Relaxed crystal structures

Li4Cr2Si3O10 (C2/c), relaxed in r2SCAN+U:
{"group": "C2/c", "cell": {"a": 9.157, "b": 5.547, "c": 16.464, "beta": 98.73}, "sites": [["Li", "8f", 0.1984, 0.1288, 0.2258], ["Li", "8f", 0.247, 0.4177, 0.4475], ["Cr", "8f", 0.0849, 0.3891, 0.0819], ["Si", "4e", 0, 0.6129, 0.25], ["Si", "8f", 0.0621, 0.0924, 0.9012], ["O", "8f", 0.0624, 0.3338, 0.9583], ["O", "8f", 0.1025, 0.2029, 0.8128], ["O", "8f", 0.1019, 0.0296, 0.1156], ["O", "8f", 0.1151, 0.4606, 0.2062], ["O", "8f", 0.1926, 0.0892, 0.435]]}

LiCrO2 (R-3m), relaxed in r2SCAN:
{"group": "R-3m", "cell": {"a": 2.889, "c": 14.389}, "sites": [["Li", "3a", 0, 0, 0], ["Cr", "3b", 0, 0, 0.5], ["O", "6c", 0, 0, 0.2425]]}

LiCrSi2O6 (P21/c), relaxed in r2SCAN+U:
{"group": "P2_1/c", "cell": {"a": 9.546, "b": 8.605, "c": 5.237, "beta": 109.9}, "sites": [["Li", "4e", 0.2496, 0.0077, 0.2326], ["Cr", "4e", 0.2502, 0.6575, 0.2313], ["Si", "4e", 0.0501, 0.341, 0.2775], ["Si", "4e", 0.5516, 0.8402, 0.2473], ["O", "4e", 0.867, 0.3337, 0.1657], ["O", "4e", 0.3679, 0.835, 0.1307], ["O", "4e", 0.1176, 0.512, 0.3097], ["O", "4e", 0.6258, 0.0041, 0.3596], ["O", "4e", 0.1099, 0.2697, 0.5846], ["O", "4e", 0.6059, 0.7175, 0.4998]]}

LiCrTiO4 (P4122), relaxed in r2SCAN+U:
{"group": "P4_122", "cell": {"a": 5.885, "c": 8.31}, "sites": [["Li", "4c", 0.2501, 0.2501, 0.375], ["Cr", "4a", 0, 0.2482, 0], ["Ti", "4b", 0.5, 0.2399, 0], ["O", "8d", 0.9754, 0.2533, 0.2393], ["O", "8d", 0.5248, 0.2529, 0.2362]]}

LiCrSiO4 (P4122), relaxed in r2SCAN+U:
{"group": "P4_122", "cell": {"a": 5.615, "c": 7.93}, "sites": [["Si", "4c", 0.2464, 0.2464, 0.375], ["Cr", "4a", 0, 0.263, 0], ["Li", "4b", 0.5, 0.279, 0], ["O", "8d", 0.0053, 0.2406, 0.2505], ["O", "8d", 0.4872, 0.2399, 0.2604]]}

LiCrSiO4 (Pnma), relaxed in r2SCAN+U:
{"group": "Pnma", "cell": {"a": 10.033, "b": 5.683, "c": 4.707}, "sites": [["Li", "4a", 0, 0, 0], ["Cr", "4c", 0.2318, 0.25, 0.4973], ["Si", "4c", 0.4082, 0.25, 0.9388], ["O", "4c", 0.0577, 0.25, 0.6898], ["O", "4c", 0.4001, 0.25, 0.2787], ["O", "8d", 0.1714, 0.5311, 0.2764]]}

LiCrGeO4 (P4122), relaxed in r2SCAN+U:
{"group": "P4_122", "cell": {"a": 5.749, "c": 8.119}, "sites": [["Ge", "4c", 0.2468, 0.2468, 0.375], ["Cr", "4a", 0, 0.2617, 0], ["Li", "4b", 0.5, 0.2746, 0], ["O", "8d", 0.9942, 0.2405, 0.2446], ["O", "8d", 0.4995, 0.2401, 0.255]]}

LiCrSiO4 (Imma), relaxed in r2SCAN+U:
{"group": "Imma", "cell": {"a": 5.48, "b": 5.785, "c": 8.098}, "sites": [["Li", "4e", 0, 0.25, 0.6194], ["Cr", "4a", 0, 0, 0], ["Si", "4c", 0.25, 0.25, 0.25], ["O", "8h", 0, 0.0406, 0.245], ["O", "8i", 0.2397, 0.25, 0.0327]]}

Li4ScCr3Si4O16 (P2), relaxed in r2SCAN+U:
{"group": "P2", "cell": {"a": 5.646, "b": 5.683, "c": 7.984, "beta": 89.79}, "sites": [["Sc", "1a", 0, 0.2797, 0], ["Cr", "1b", 0, 0.7361, 0.5], ["Cr", "2e", 0.2631, 0.998, 0.7479], ["Li", "1c", 0.5, 0.278, 0], ["Li", "1d", 0.5, 0.7242, 0.5], ["Li", "2e", 0.2915, 0.501, 0.7423], ["Si", "2e", 0.2451, 0.2449, 0.3791], ["Si", "2e", 0.7471, 0.7617, 0.8739], ["O", "2e", 0.0048, 0.237, 0.2586], ["O", "2e", 0.991, 0.7619, 0.7508], ["O", "2e", 0.7595, 0.0034, 0.4993], ["O", "2e", 0.248, 0.9939, -0.0011], ["O", "2e", 0.4857, 0.2375, 0.264], ["O", "2e", 0.5125, 0.7641, 0.7549], ["O", "2e", 0.76, 0.4871, 0.5101], ["O", "2e", 0.2519, 0.5251, 0.0121]]}

Li3Mg2Cr3Si4O16 (C2/m), relaxed in r2SCAN+U:
{"group": "C2/m", "cell": {"a": 9.751, "b": 5.757, "c": 9.681, "beta": 109.88}, "sites": [["Cr", "2b", 0, 0.5, 0], ["Cr", "4e", 0.25, 0.25, 0], ["Li", "2c", 0, 0, 0.5], ["Mg", "4f", 0.25, 0.25, 0.5], ["Li", "4i", 0.767, 0, 0.2681], ["Si", "4i", 0.0633, 0, 0.1888], ["Si", "4i", 0.4422, 0, 0.3269], ["O", "4i", 0.1223, 0, 0.3626], ["O", "4i", 0.8785, 0, 0.118], ["O", "8j", 0.118, 0.2377, 0.118], ["O", "4i", 0.3738, 0, 0.1226], ["O", "4i", 0.6176, 0, 0.3676], ["O", "8j", 0.376, 0.2348, 0.3664]]}

LiCrSiO4 (Cmcm), relaxed in r2SCAN+U:
{"group": "Cmcm", "cell": {"a": 5.357, "b": 8.189, "c": 6.031}, "sites": [["Li", "4c", 0, 0.6684, 0.25], ["Cr", "4a", 0, 0, 0], ["Si", "4c", 0, 0.3464, 0.25], ["O", "8f", 0, 0.2365, 0.0314], ["O", "8g", 0.2436, 0.4752, 0.25]]}
